Crystal record: Lu4In2C3At6 (C2/m)

This crystal was built from Lu2CAt2 (P-3m1; itself a constructed crystal) by replacing 33.3% of the Lu by In in an ordered pattern.

r2SCAN+D3(BJ): meta-GGA DFT (VASP), gave the structure
HSE06+D3(BJ): hybrid DFT (VASP), at the r2SCAN+D3(BJ) geometry
rev-vdW-DF2: plane-wave DFT (VASP), relaxed for itself

Computing times, on virtual CPUs of a shared Intel Xeon server
Method | k-points | One run
r2SCAN+D3(BJ) (VASP) | 6×6×3 | 9.6 min on 16 CPUs
rev-vdW-DF2 (VASP) | 6×6×3 | 4.2 min on 16 CPUs
HSE06+D3(BJ) (VASP) | 3×3×2 | 75 min on 16 CPUs
One run is the wall time to compute the 15-atom cell from scratch, at fixed geometry with those k-points, plus any analysis of its bands, orbitals and charges, which differs between methods.

The formation energy's elemental references include diamond-cubic C. Spin-orbit coupling splits the 6p bands of At by 2 eV or more, so the gaps, masses and densities of states of a method without it are rough.

The crystal is monoclinic, C2/m (No. 12), with a = 6.647 Å, b = 11.386 Å, c = 10.524 Å, β = 90.0°. Its sites are C 4g (0, 0.3270, 0), 2a (0, 0, 0); In 4i (0.668, 0, 0.1052); Lu 8j (0.166, 0.1661, 0.1179); At 4i (0.338, 0, 0.3241), 8j (0.337, 0.3334, 0.3286).

Band gap (eV): r2SCAN+D3(BJ) gives 0.47, HSE06+D3(BJ) gives 0.84, rev-vdW-DF2 gives 0.04
Formation energy (eV/atom): r2SCAN+D3(BJ) gives −0.694, rev-vdW-DF2 gives −0.518
Volume per atom (Å³): r2SCAN+D3(BJ) gives 26.55, rev-vdW-DF2 gives 26.49
Harmonic-mean hole mass (m_e): r2SCAN+D3(BJ) gives 0.18

In r2SCAN+D3(BJ) the gap is direct in this ordered cell; the valence edge is mainly At p.

Its r2SCAN+D3(BJ) energy of mixing from Lu2CAt2 and In2CAt2 in the P-3m1 structure is −16 meV/atom.